Relaxed surfaces of LiIn2I3 (Pnma)

Miller indices refer to the conventional cell with roughly a = 13.5 Å, b = 4.6 Å, c = 14.4 Å. A slab's termination, or an adsorbate's site, needn't be the most stable one. Unless it was free, the lattice is the bulk crystal's, which may come from another functional.

A (013) slab (48 I, 32 In and 16 Li atoms), relaxed in r2SCAN:
96
Lattice="13.5642 0 0 0 20.0622 0 0 0 26.7582" pbc="T T F"
Li 10.423 5.018 7.58
Li 9.923 15.049 7.58
I 9.765 2.451 7.806
I 10.581 12.482 7.806
In 0.103 2.485 7.906
I 12.894 5.999 7.95
In 11.335 8.886 7.946
In 6.679 12.516 7.906
I 7.453 16.03 7.95
In 9.011 18.917 7.946
I 5.218 9.494 8.187
I 1.564 19.525 8.187
I 8.649 6.71 8.58
I 11.697 16.741 8.58
I 6.048 0.256 9.015
I 2.916 3.593 8.98
I 0.734 10.287 9.015
I 3.866 13.624 8.98
In 6.874 3.895 9.055
In 2.442 7.212 9.147
In 13.472 13.926 9.055
In 4.34 17.244 9.147
Li 3.427 0.938 9.486
Li 3.355 10.97 9.486
Li 10.213 1.918 10.469
Li 10.134 11.949 10.469
In 6.789 8.986 10.928
In 13.557 19.017 10.928
I 12.822 2.574 11.085
In 11.207 5.68 11.093
I 7.524 12.605 11.085
In 9.14 15.711 11.093
I 10.715 9.311 11.203
I 9.631 19.342 11.203
I 5.008 6.163 11.407
I 1.774 16.194 11.407
I 8.418 3.428 11.873
I 11.928 13.459 11.873
I 0.818 6.929 12.053
I 5.964 16.96 12.053
I 2.914 0.29 12.212
In 2.435 3.937 12.244
I 3.868 10.321 12.212
In 4.347 13.968 12.244
In 6.66 0.506 12.344
In 0.122 10.538 12.344
Li 3.324 7.717 12.891
Li 3.458 17.748 12.891
Li 10.106 8.786 13.867
Li 10.24 18.817 13.867
In 6.904 5.965 14.414
In 13.442 15.996 14.414
In 11.129 2.535 14.514
I 10.651 6.182 14.546
In 9.217 12.566 14.514
I 9.696 16.213 14.546
I 7.6 9.574 14.705
I 12.746 19.605 14.705
I 5.146 3.043 14.886
I 1.636 13.074 14.886
I 8.556 0.309 15.351
I 11.79 10.34 15.351
I 3.933 7.192 15.555
I 2.849 17.223 15.555
In 2.357 0.792 15.666
I 0.742 3.897 15.673
In 4.425 10.823 15.666
I 6.04 13.929 15.673
In 0.007 7.517 15.83
In 6.775 17.548 15.83
Li 3.352 4.554 16.289
Li 3.43 14.585 16.289
Li 10.137 5.533 17.272
Li 10.21 15.564 17.272
In 9.224 9.29 17.611
In 11.122 19.321 17.611
In 6.69 2.576 17.703
I 7.516 6.216 17.743
In 0.092 12.607 17.703
I 12.83 16.247 17.743
I 10.648 2.878 17.778
I 9.698 12.909 17.778
I 1.867 9.793 18.178
I 4.915 19.824 18.178
I 12 7.009 18.571
I 8.346 17.04 18.571
I 0.671 0.473 18.809
In 4.553 7.617 18.812
I 6.112 10.504 18.809
In 2.229 17.648 18.812
In 13.461 3.986 18.853
In 6.885 14.017 18.853
I 3.799 4.021 18.952
I 2.983 14.052 18.952
Li 3.141 1.453 19.178
Li 3.641 11.485 19.178

A (101) slab (24 I, 16 In and 8 Li atoms), relaxed in r2SCAN:
48
Lattice="4.6518 0 0 0 19.7922 0 0 0 37.558" pbc="T T F"
In 1.163 17.468 7.214
I 1.163 0.722 8.001
Li 3.489 0.088 9.345
I 3.489 17.091 9.41
In 1.163 3.543 10.733
I 3.489 5.951 10.71
I 3.489 0.926 11.998
In 1.163 8.512 12.263
In 1.163 18.183 12.259
I 1.163 11.687 13.253
Li 3.489 5.529 13.383
I 3.489 15.751 13.615
I 1.163 4.149 13.975
Li 1.163 14.31 14.126
I 3.489 8.012 14.597
In 3.489 1.708 15.395
I 1.163 19.001 15.59
In 3.489 11.483 15.67
I 1.163 14.028 16.9
In 3.489 16.401 16.916
In 1.163 6.534 17.122
I 1.163 9.763 18.008
I 1.163 2.892 18.05
Li 1.163 0.148 18.209
Li 3.489 9.148 19.349
I 3.489 6.404 19.508
I 3.489 19.325 19.55
In 3.489 2.762 20.436
In 1.163 12.688 20.642
I 3.489 15.06 20.658
In 1.163 17.605 21.888
I 3.489 10.087 21.968
In 1.163 7.588 22.163
I 1.163 1.284 22.962
Li 3.489 14.778 23.432
I 3.489 5.147 23.583
I 1.163 13.337 23.943
Li 1.163 3.767 24.175
I 3.489 17.401 24.306
In 3.489 0.784 25.295
In 3.489 10.905 25.299
I 1.163 8.37 25.56
I 1.163 3.345 26.848
In 3.489 5.753 26.825
I 1.163 11.997 28.148
Li 1.163 9.208 28.213
I 3.489 8.574 29.557
In 3.489 11.62 30.344

A (001) slab (12 I, 8 In and 4 Li atoms), relaxed in r2SCAN:
24
Lattice="4.6518 0 0 0 13.5642 0 0 0 29.0094" pbc="T T F"
In 1.163 4.205 7.449
I 3.489 1.786 8.138
I 3.489 5.884 9.224
I 1.163 9.75 10.1
In 1.163 13.484 10.109
Li 3.489 3.4 10.351
Li 3.489 10.221 11.44
I 1.163 2.856 11.725
In 1.163 6.93 11.766
I 3.489 12.813 12.55
I 3.489 8.543 13.646
In 3.489 2.505 14.513
In 1.163 11.059 14.496
I 1.163 5.022 15.363
I 1.163 0.751 16.46
In 3.489 6.635 17.244
I 3.489 10.708 17.284
Li 1.163 3.343 17.569
Li 1.163 10.164 18.659
In 3.489 0.08 18.9
I 3.489 3.814 18.909
I 1.163 7.68 19.785
I 1.163 11.778 20.871
In 3.489 9.359 21.56

A (100) slab (24 I, 16 In and 8 Li atoms), relaxed in r2SCAN:
48
Lattice="9.3036 0 0 0 14.4133 0 0 0 27.9634" pbc="T T F"
In 5.791 4.929 7.362
In 8.132 10.378 7.681
I 1.103 12.593 8.134
I 5.889 12.597 8.098
I 3.573 6.518 8.939
I 8.074 6.464 8.903
In 8.142 0.004 9.94
In 3.417 0.051 9.921
I 5.809 2.904 9.946
I 1.187 2.798 10.137
Li 3.446 4.309 10.517
Li 8.197 4.281 10.537
Li 1.229 11.458 10.61
Li 5.731 11.501 10.579
I 8.122 10.132 10.996
I 3.497 10.047 11.223
In 5.786 7.284 11.44
In 1.196 7.289 11.585
I 5.756 13.586 12.344
I 1.205 13.54 12.396
I 3.449 5.289 13.131
I 8.2 5.236 13.174
In 1.196 2.691 13.743
In 5.795 2.71 13.854
In 3.509 11.703 14.109
In 8.108 11.722 14.22
I 5.855 9.124 14.832
I 1.103 9.178 14.789
I 3.547 0.827 15.619
I 8.099 0.873 15.568
In 8.107 7.124 16.378
In 3.517 7.129 16.524
I 5.807 4.366 16.741
I 1.182 4.282 16.968
Li 3.573 2.912 17.384
Li 8.074 2.955 17.353
Li 1.107 10.132 17.426
Li 5.857 10.105 17.446
I 8.116 11.615 17.826
I 3.494 11.51 18.018
In 1.162 14.409 18.023
In 5.886 14.362 18.042
I 5.731 7.895 19.024
I 1.229 7.95 19.06
I 8.201 1.821 19.829
I 3.415 1.816 19.866
In 1.172 4.035 20.282
In 3.512 9.484 20.601

A (210) slab (36 I, 24 In and 12 Li atoms), relaxed in r2SCAN:
72
Lattice="14.4133 0 0 0 16.4482 0 0 0 26.5512" pbc="T T F"
In 0.302 0.186 7.435
In 6.905 8.41 7.435
I 13.466 3.39 7.517
I 8.154 11.614 7.517
In 11.848 6.01 8.46
In 9.772 14.234 8.46
I 2.765 1.748 8.811
I 4.441 9.972 8.811
Li 11.668 2.176 9.017
I 5.439 5.642 8.961
Li 9.951 10.4 9.017
I 1.767 13.866 8.961
I 8.897 8.148 9.991
I 12.723 16.372 9.991
I 9.941 3.937 10.053
I 11.679 12.161 10.053
Li 4.366 3.477 10.26
Li 2.84 11.701 10.26
In 2.981 7.443 10.383
In 4.226 15.667 10.383
In 0.402 2.62 11.032
In 6.805 10.844 11.032
I 13.568 6.094 11.147
I 8.051 14.318 11.147
I 6.356 2.023 11.429
I 0.851 10.247 11.429
In 7.173 5.451 11.709
In 0.034 13.675 11.709
Li 11.464 4.714 12.24
Li 10.156 12.938 12.24
In 9.645 0.642 12.328
In 11.974 8.867 12.328
I 2.995 4.42 12.544
I 4.212 12.644 12.544
I 2.057 0.018 12.749
I 5.149 8.242 12.749
I 12.356 2.613 13.802
I 9.264 10.837 13.802
I 10.201 6.435 14.008
I 11.419 14.66 14.008
In 4.768 1.989 14.223
In 2.439 10.213 14.223
Li 4.257 6.142 14.311
Li 2.949 14.366 14.311
In 14.379 5.404 14.842
In 7.241 13.628 14.842
I 8.057 0.608 15.122
I 13.563 8.832 15.122
I 6.362 4.761 15.405
I 0.845 12.985 15.405
In 14.011 0.011 15.519
In 7.608 8.235 15.519
In 10.187 3.412 16.168
In 11.433 11.636 16.168
Li 11.573 7.378 16.291
Li 10.047 15.602 16.291
I 2.734 6.918 16.498
I 4.472 15.143 16.498
I 1.691 2.707 16.56
I 5.516 10.931 16.56
Li 2.745 0.455 17.534
Li 4.462 8.679 17.534
I 12.646 5.213 17.59
I 8.974 13.437 17.59
I 11.648 0.883 17.74
I 9.972 9.107 17.74
In 4.642 4.846 18.092
In 2.565 13.07 18.092
I 6.259 7.465 19.034
I 0.947 15.69 19.034
In 14.111 2.445 19.117
In 7.509 10.669 19.117

A (210) slab (60 I, 40 In and 20 Li atoms), relaxed in r2SCAN:
120
Lattice="14.4133 0 0 0 16.4482 0 0 0 34.2235" pbc="T T F"
In 0.327 0.179 7.435
In 6.879 8.403 7.435
I 13.495 3.438 7.499
I 8.124 11.662 7.499
In 11.881 6.042 8.502
In 9.739 14.266 8.502
I 2.786 1.765 8.778
I 4.421 9.989 8.778
Li 11.669 2.201 8.939
I 5.405 5.679 8.941
Li 9.951 10.425 8.939
I 1.801 13.903 8.941
I 8.943 8.181 9.958
I 12.677 16.405 9.958
I 9.999 3.941 10.088
I 11.621 12.166 10.088
Li 4.358 3.5 10.25
Li 2.848 11.724 10.25
In 2.985 7.498 10.378
In 4.222 15.722 10.378
In 0.337 2.668 10.966
In 6.87 10.892 10.966
I 13.57 6.161 11.217
I 8.05 14.385 11.217
I 6.361 2.062 11.416
I 0.845 10.286 11.416
In 7.21 5.434 11.693
In 14.41 13.659 11.693
Li 11.498 4.719 12.301
Li 10.122 12.943 12.301
In 9.701 0.653 12.368
In 11.919 8.877 12.368
I 2.963 4.443 12.535
I 4.243 12.667 12.535
I 1.998 0.063 12.73
I 5.208 8.288 12.73
I 12.513 2.614 13.777
I 9.107 10.838 13.777
I 10.153 6.49 13.953
I 11.467 14.714 13.953
In 4.728 2.022 14.221
Li 4.282 6.174 14.247
In 2.478 10.246 14.221
Li 2.924 14.399 14.247
In 0.12 5.154 14.861
In 7.086 13.378 14.861
I 8.017 0.567 15.211
I 6.41 4.778 15.234
I 13.603 8.791 15.211
I 0.797 13.002 15.234
In 14.202 0.067 15.479
In 7.418 8.291 15.479
In 9.792 3.291 16.152
Li 11.518 7.327 16.206
In 11.828 11.515 16.152
Li 10.102 15.551 16.206
I 2.861 7.012 16.466
I 4.346 15.236 16.466
I 1.803 2.676 16.584
I 5.404 10.9 16.584
I 12.611 5.218 17.64
I 9.009 13.442 17.64
I 11.552 0.882 17.757
I 10.067 9.106 17.757
Li 2.896 0.567 18.018
Li 4.311 8.791 18.018
In 4.621 4.602 18.072
In 2.586 12.826 18.072
In 0.211 7.827 18.744
In 6.996 16.051 18.744
I 8.004 3.115 18.989
I 6.396 7.327 19.013
I 13.616 11.339 18.989
I 0.81 15.551 19.013
In 14.293 2.74 19.363
In 7.327 10.964 19.363
Li 10.131 1.719 19.977
In 9.685 5.872 20.003
Li 11.489 9.943 19.977
In 11.935 14.096 20.003
I 4.26 1.403 20.271
I 2.946 9.627 20.271
I 1.901 5.28 20.446
I 5.306 13.504 20.446
I 12.415 7.83 21.493
I 9.205 16.054 21.493
I 11.45 3.451 21.688
I 10.17 11.675 21.688
Li 2.916 3.175 21.923
In 4.713 7.24 21.855
Li 4.291 11.399 21.923
In 2.494 15.464 21.855
In 7.203 2.459 22.53
In 0.003 10.683 22.53
I 8.052 5.832 22.808
I 13.568 14.056 22.808
I 0.843 1.733 23.007
I 6.363 9.957 23.007
In 14.076 5.226 23.258
In 7.544 13.45 23.258
In 11.429 0.395 23.845
In 10.191 8.619 23.845
Li 10.055 4.393 23.974
Li 11.565 12.617 23.974
I 4.414 3.952 24.136
I 2.792 12.176 24.136
I 1.736 7.936 24.265
I 5.471 16.161 24.265
I 9.008 2.214 25.283
Li 2.744 5.692 25.285
I 12.612 10.439 25.283
Li 4.462 13.916 25.285
I 11.628 6.129 25.446
I 9.992 14.353 25.446
In 2.533 1.851 25.721
In 4.674 10.076 25.721
I 0.918 4.455 26.724
I 6.289 12.679 26.724
In 14.086 7.714 26.789
In 7.534 15.938 26.789

A (113) slab (48 I, 32 In and 16 Li atoms), relaxed in r2SCAN:
96
Lattice="14.3397 0 0 4.5271 19.5448 0 0 0 28.7183" pbc="T T F"
In 5.83 18.386 7.461
I 6.298 15.351 8.091
I 3.331 6.432 8.62
I 7.455 4.788 8.874
In 9.684 7.417 9.043
In 4.36 3.431 9.061
I 8.419 18.998 9.077
I 11.242 10.561 9.265
I 7.068 9.187 9.409
Li 13.444 9.002 9.483
Li 5.774 6.791 9.699
In 13.434 12.945 9.701
I 14.883 16.339 9.724
Li 16.059 18.706 9.662
In 8.314 12.436 9.791
Li 8.194 16.355 9.779
I 13.353 6.36 9.873
I 10.061 1.316 9.989
I 10.627 15.123 10.001
In 13.091 2.752 10.074
In 12.165 18.42 10.174
I 18.628 18.984 10.382
In 4.141 15.392 10.637
I 15.301 10.311 10.85
I 5.016 12.207 11.366
In 1.951 7.038 11.516
I 1.941 3.387 11.616
I 5.93 1.732 11.937
In 8.311 4.081 11.914
In 2.87 0.218 12.206
I 9.777 7.433 12.332
Li 12.225 6.162 12.363
Li 14.602 15.894 12.43
I 6.926 16.013 12.358
I 5.562 6.039 12.486
In 6.759 9.463 12.719
In 12.066 9.993 12.802
Li 4.297 3.66 12.989
I 9.064 12.051 12.971
I 13.308 13.485 13.008
I 12.075 3.485 13.104
Li 6.653 13.376 13.192
I 12.892 17.847 13.285
In 16.241 19.305 13.29
In 10.482 15.363 13.366
In 16.927 12.191 13.602
I 16.993 16.119 13.835
I 13.807 7.36 14.231
I 3.551 9.213 14.487
I 0.365 0.454 14.884
In 14.77 4.382 15.116
In 6.876 1.21 15.352
In 5.644 16.812 15.429
I 8.992 18.27 15.433
Li 10.704 3.197 15.526
I 5.283 13.088 15.615
I 4.05 3.088 15.711
I 8.294 4.521 15.747
Li 13.061 12.913 15.729
In 5.292 6.58 15.917
In 10.598 7.11 15.999
I 11.796 10.534 16.233
Li 2.756 0.679 16.288
I 10.432 0.56 16.36
I 7.581 9.14 16.386
Li 5.133 10.411 16.356
In 14.487 16.355 16.512
In 9.047 12.492 16.804
I 11.428 14.841 16.782
I 15.417 13.186 17.102
In 15.406 9.535 17.202
I 12.341 4.366 17.352
I 2.057 6.262 17.868
In 13.217 1.181 18.081
I 17.597 17.134 18.336
In 9.72 17.697 18.544
In 4.266 13.821 18.644
I 6.731 1.45 18.718
I 7.297 15.257 18.73
I 4.005 10.213 18.845
Li 9.164 0.218 18.94
In 9.044 4.137 18.928
I 2.475 0.234 18.994
In 3.924 3.628 19.017
Li 11.584 9.782 19.019
Li 5.826 17.412 19.056
Li 3.914 7.57 19.236
I 10.289 7.386 19.309
I 6.116 6.012 19.453
I 13.466 17.119 19.641
In 7.674 9.156 19.675
In 12.998 13.142 19.657
I 9.903 11.785 19.844
I 14.027 10.141 20.098
I 11.06 1.222 20.627
In 16.054 17.732 21.257

A (112) slab (36 I, 24 In and 12 Li atoms), relaxed in r2SCAN:
72
Lattice="14.3397 0 0 3.0181 16.8876 0 0 0 26.0924" pbc="T T F"
I 14.719 7.983 7.184
I 6.481 13.878 7.426
In 14.752 4.795 8.022
Li 13.197 0.917 8.116
I 11.623 3.046 8.308
In 3.088 8.831 8.626
I 14.873 15.561 8.685
In 9.282 0.895 8.901
Li 8.144 15.142 9.005
I 1.322 1.419 9.079
I 10.649 14.239 9.182
In 13.248 12.205 9.264
In 8.198 11.593 9.464
Li 13.592 8.32 9.609
I 11.226 9.719 9.632
In 4.309 14.716 9.604
I 3.293 5.688 9.684
I 7.028 8.235 9.809
In 9.704 6.455 9.85
I 7.505 3.891 10.256
Li 5.834 5.968 10.74
In 4.007 2.512 10.919
I 13.463 5.844 10.936
I 15.462 9.718 11.09
I 5.092 11.729 11.109
Li 14.638 15.512 11.411
I 6.943 15.715 11.406
In 13.306 2.271 11.464
I 10.001 0.748 12.051
I 13.364 13.267 12.497
In 10.575 15.291 12.577
In 1.897 6.868 12.72
Li 6.677 13.272 12.686
I 16.995 15.994 12.816
I 9.093 11.969 12.942
In 6.803 9.324 13.045
In 12.064 9.857 13.048
I 9.774 7.211 13.151
I 1.872 3.186 13.276
Li 12.19 5.908 13.406
In 2.631 12.312 13.372
In 8.292 3.89 13.515
I 5.503 5.913 13.595
I 5.848 1.545 14.041
In 2.543 0.022 14.628
I 11.924 3.466 14.686
Li 4.229 3.668 14.681
I 13.774 7.452 14.984
I 3.405 9.463 15.003
I 5.404 13.336 15.157
In 14.86 16.669 15.174
Li 13.033 13.212 15.353
I 11.362 15.29 15.837
In 9.163 12.726 16.242
I 11.838 10.946 16.283
I 15.574 13.493 16.409
In 14.558 4.465 16.488
I 7.641 9.462 16.461
Li 5.275 10.861 16.484
In 10.669 7.588 16.628
In 5.619 6.976 16.828
I 8.218 4.942 16.911
I 0.187 0.874 17.013
Li 10.723 4.039 17.088
In 6.567 1.398 17.192
I 3.994 3.619 17.408
In 15.778 10.349 17.466
I 7.243 16.135 17.784
Li 2.651 1.376 17.976
In 4.115 14.386 18.071
I 12.386 5.303 18.667
I 4.147 11.198 18.908

A (012) slab (36 I, 24 In and 12 Li atoms), relaxed in r2SCAN with the first 26 atoms held:
72
Lattice="13.5642 0 0 0 17.1551 0 0 0 27.2787" pbc="T T F"
I 12.819 13.689 11.646
I 0.745 0.944 11.724
In 0.03 10.096 12.095
I 8.51 14.575 12.218
Li 3.306 1.823 12.292
I 9.705 10.374 12.274
In 2.317 15.155 12.593
In 9.099 6.793 12.732
Li 10.088 2.97 13.032
I 1.728 7.373 13.106
I 2.923 11.575 13.05
In 6.812 11.853 13.229
I 7.527 3.85 13.6
I 6.037 8.26 13.679
In 6.753 0.257 14.049
I 10.642 0.535 14.229
I 11.836 4.736 14.172
Li 3.476 9.139 14.246
In 4.465 5.317 14.547
In 11.247 14.109 14.686
I 3.86 1.736 15.004
Li 10.258 10.286 14.987
I 5.054 14.69 15.06
In 13.535 2.014 15.184
I 12.819 11.166 15.554
I 0.745 15.576 15.633
Li 10.318 15.374 7.5
I 12.847 16.225 7.802
I 9.787 12.861 8.348
I 8.497 17.091 8.334
In 13.546 12.996 8.477
In 2.274 0.269 8.927
In 8.965 9.378 9.149
I 1.709 9.912 9.293
I 2.88 14.228 9.253
In 6.87 14.554 9.371
Li 9.932 5.505 9.456
I 7.42 6.442 9.591
I 6.041 10.796 9.936
I 11.746 7.316 10.117
I 10.618 3.074 10.347
Li 3.454 11.714 10.297
In 6.678 3.096 10.414
In 4.266 8.045 10.563
In 11.06 16.798 10.66
Li 10.253 12.839 11.047
I 5.025 0.082 11.117
I 3.846 4.291 11.279
In 13.45 4.77 11.289
In 0.114 7.339 15.989
I 9.719 7.819 15.999
I 8.539 12.028 16.162
Li 3.312 16.426 16.232
In 2.505 12.467 16.618
In 9.298 4.064 16.716
I 2.946 9.035 16.932
In 6.887 9.013 16.865
Li 10.111 0.396 16.981
I 1.818 4.794 17.162
I 7.523 1.313 17.343
I 6.144 5.668 17.688
Li 3.633 6.604 17.823
In 6.694 14.71 17.908
I 11.855 2.198 17.985
I 10.684 15.037 18.026
In 4.599 2.732 18.13
In 11.29 11.84 18.351
In 0.018 16.268 18.802
I 5.067 12.174 18.945
I 3.777 16.404 18.931
I 0.717 13.04 19.476
Li 3.246 13.891 19.779

A (011) slab (36 I, 24 In and 12 Li atoms), relaxed in r2SCAN:
72
Lattice="13.5642 0 0 0 15.1453 0 0 0 27.2015" pbc="T T F"
Li 10.044 6.723 7.402
Li 10.303 14.296 7.402
I 12.846 0.003 7.497
I 7.501 7.576 7.497
I 8.478 1.011 7.813
I 11.868 8.584 7.813
In 2.402 1.372 8.346
In 4.38 8.944 8.346
In 6.91 4.618 8.948
I 10.639 4.558 8.928
I 9.707 12.131 8.928
In 13.437 12.191 8.948
I 3.892 5.943 9.5
In 13.517 6.462 9.506
I 2.89 13.516 9.5
In 6.83 14.035 9.506
In 11.088 1.316 10.103
In 9.258 8.889 10.103
I 5.046 1.846 10.583
I 1.736 9.419 10.583
I 0.831 2.708 10.811
I 5.951 10.28 10.811
Li 3.308 3.862 11.241
Li 3.474 11.435 11.241
Li 10.127 5.218 11.55
Li 10.219 12.791 11.55
I 7.522 6.059 11.844
I 12.824 13.632 11.844
I 11.869 7.218 12.21
I 8.477 14.791 12.21
In 2.406 0.144 12.477
In 4.376 7.717 12.477
In 6.76 2.819 13.309
I 10.651 3.156 13.32
In 0.022 10.392 13.309
I 9.695 10.729 13.32
I 3.869 4.417 13.881
In 13.542 4.754 13.892
I 2.913 11.989 13.881
In 6.804 12.326 13.892
In 9.188 7.428 14.724
In 11.158 15.001 14.724
I 5.087 0.355 14.991
I 1.695 7.927 14.991
I 0.74 1.514 15.358
I 6.042 9.086 15.358
Li 3.345 2.355 15.652
Li 3.437 9.927 15.652
Li 10.09 3.71 15.96
Li 10.256 11.283 15.96
I 7.613 4.865 16.391
I 12.733 12.438 16.391
I 11.829 5.727 16.618
I 8.518 13.299 16.618
In 4.306 6.257 17.099
In 2.476 13.829 17.099
In 6.735 1.111 17.696
I 10.675 1.63 17.701
In 0.047 8.683 17.696
I 9.672 9.202 17.701
In 0.128 2.955 18.254
I 3.857 3.015 18.273
In 6.655 10.527 18.254
I 2.925 10.587 18.273
In 9.184 6.201 18.856
In 11.162 13.774 18.856
I 1.696 6.562 19.388
I 5.086 14.134 19.388
I 6.064 7.57 19.705
I 0.719 15.142 19.705
Li 3.262 0.85 19.8
Li 3.52 8.422 19.8

A (211) slab (36 I, 24 In and 12 Li atoms), relaxed in r2SCAN:
72
Lattice="15.1453 0 0 -2.8575 16.1981 0 0 0 26.2063" pbc="T T F"
In 8.97 4.806 7.368
I 2.652 9.23 7.559
I 2.85 13.789 7.589
I 9.438 8.204 7.814
I 5.997 5.822 8.089
I 7.691 1.776 8.477
Li 3.82 7.25 8.987
In 10.296 11.038 9.133
I 0.996 1.011 9.171
In 4.662 3 9.174
In 0.109 14.054 9.214
In 4.227 11.453 9.325
Li 3.878 15.549 9.343
In 14.091 3.383 9.669
I 1.898 5.388 9.672
Li 11.012 7.232 9.674
In 0.535 8.501 9.792
Li 11.332 15.593 9.944
I 10.221 4.798 10.369
I 12.037 0.813 10.681
In 7.512 7.014 10.82
I 5.735 14.493 11.054
I 12.071 9.184 11.156
I 1.417 11.579 11.222
I 8.026 10.726 11.335
I 12.192 13.473 11.337
I 1.774 16.08 11.267
In 8.78 1.664 11.542
I 4.318 8.294 11.587
I 5.934 4.058 12.034
In 1.305 0.074 12.721
I -0.343 3.426 12.808
In 2.827 5.556 12.803
In 8.722 13.677 12.795
Li 9.963 9.627 12.911
Li 2.409 9.697 13.019
Li 12.736 1.661 13.187
Li 5.182 1.732 13.295
In 12.318 5.803 13.403
I 0.343 7.932 13.398
In 3.565 13.88 13.412
In -1.305 11.285 13.485
I 9.211 7.301 14.172
I 10.827 3.064 14.619
In 6.365 9.695 14.665
I 7.12 0.633 14.871
I 10.514 11.477 14.939
I 0.096 14.084 14.87
I 10.871 15.978 14.984
I 3.074 2.175 15.051
I 6.553 13.064 15.152
In 7.633 4.344 15.386
I 3.108 10.545 15.525
I 4.925 6.561 15.838
Li 0.956 11.963 16.262
In 14.611 2.857 16.414
Li 4.133 4.126 16.533
I 13.247 5.971 16.534
In 1.054 7.975 16.538
Li 8.41 12.008 16.863
In 8.061 16.104 16.881
In 10.483 8.358 17.032
I -0.996 10.348 17.036
In 12.179 13.503 16.993
In 4.849 0.321 17.073
Li 11.325 4.108 17.22
I 7.455 9.582 17.729
I 9.148 5.537 18.118
I 5.708 3.155 18.392
I 12.493 2.129 18.647
I 9.438 13.768 18.617
In 6.175 6.553 18.838

A (211) slab (60 I, 40 In and 20 Li atoms), relaxed in r2SCAN:
120
Lattice="15.1453 0 0 -2.8575 16.1981 0 0 0 33.6205" pbc="T T F"
In 8.959 4.792 7.339
I 2.673 9.244 7.575
I 2.843 13.82 7.586
I 9.462 8.229 7.768
I 5.992 5.837 8.046
I 7.661 1.795 8.434
Li 3.844 7.278 9.015
I 1.024 1.045 9.171
In 4.673 3.054 9.177
In 10.271 11.044 9.167
In 0.095 14.094 9.198
In 4.236 11.483 9.308
Li 3.887 15.565 9.35
I 1.877 5.442 9.638
Li 11.052 7.247 9.61
In 14.093 3.379 9.705
In 0.461 8.491 9.723
Li 11.39 15.614 9.972
I 10.281 4.81 10.32
I 12.086 0.787 10.76
In 7.592 7.049 10.762
I 5.734 14.493 11.064
I 12.034 9.174 11.177
I 1.412 11.6 11.188
I 1.768 16.103 11.264
I 8.001 10.732 11.385
I 12.196 13.467 11.354
In 8.795 1.664 11.517
I 4.395 8.303 11.619
I 6.017 4.106 12.046
In 1.275 0.113 12.823
In 2.786 5.551 12.802
In 8.877 13.649 12.835
I -0.376 3.484 12.867
Li 2.411 9.698 12.931
Li 9.93 9.588 12.952
Li 12.744 1.676 13.273
Li 5.147 1.792 13.261
I 0.378 7.914 13.291
In 3.507 13.955 13.347
In 12.318 5.8 13.401
In -1.234 11.237 13.473
I 9.043 7.253 14.112
I 10.717 3.114 14.506
In 6.369 9.384 14.589
I 7.137 0.693 14.766
I 10.572 11.454 14.888
I 0.006 14.069 14.93
I 3.103 2.313 15.047
I 10.91 15.93 14.979
I 6.522 13.055 15.222
In 7.397 4.38 15.276
I 3.046 10.651 15.444
I 4.782 6.566 15.825
In -0.219 2.538 16.524
In 1.393 7.919 16.538
In 7.498 16.006 16.545
I 13.284 5.933 16.577
Li 0.987 12.1 16.607
Li 8.543 11.958 16.695
Li 3.744 4.24 16.925
Li 11.301 4.098 17.014
I -0.996 10.265 17.043
In 4.79 0.192 17.075
In 10.895 8.279 17.083
In 12.507 13.661 17.096
I 7.506 9.632 17.796
I 9.242 5.547 18.176
In 4.891 11.818 18.345
I 5.766 3.143 18.398
I 1.378 0.268 18.642
I 9.185 13.885 18.573
I 12.282 2.129 18.69
I 1.716 4.744 18.732
I 5.151 15.505 18.854
In 5.919 6.814 19.031
I 1.571 13.084 19.115
I 3.245 8.945 19.508
In 13.522 4.961 20.147
In -0.031 10.398 20.219
In 8.781 2.243 20.273
I 11.91 8.284 20.329
Li -0.456 14.522 20.347
Li 7.141 14.406 20.359
Li 9.877 6.5 20.69
Li 2.358 6.61 20.668
In 3.411 2.549 20.785
In 9.502 10.647 20.818
I 12.664 12.715 20.754
In 11.013 16.085 20.798
I 6.271 12.092 21.575
I 7.893 7.895 22.002
In 3.493 14.534 22.103
I 4.286 5.466 22.235
I 0.092 2.731 22.267
I 10.52 0.095 22.357
I 10.875 4.598 22.432
I 0.254 7.024 22.443
I 6.553 1.705 22.556
In 4.695 9.149 22.858
I 0.202 15.411 22.86
I 2.007 11.388 23.3
Li 0.897 0.584 23.649
In 11.826 7.707 23.897
In -1.805 12.819 23.915
Li 1.236 8.951 24.011
I 10.411 10.756 23.983
Li 8.401 0.633 24.271
In 8.051 4.715 24.313
In 12.193 2.105 24.423
In 7.615 13.144 24.444
I 11.263 15.154 24.449
In 2.017 5.154 24.453
Li 8.444 8.92 24.606
I 4.627 14.403 25.186
I 6.296 10.361 25.574
I 2.826 7.97 25.853
I 9.445 2.378 26.034
I 9.614 6.954 26.046
In 3.329 11.406 26.282
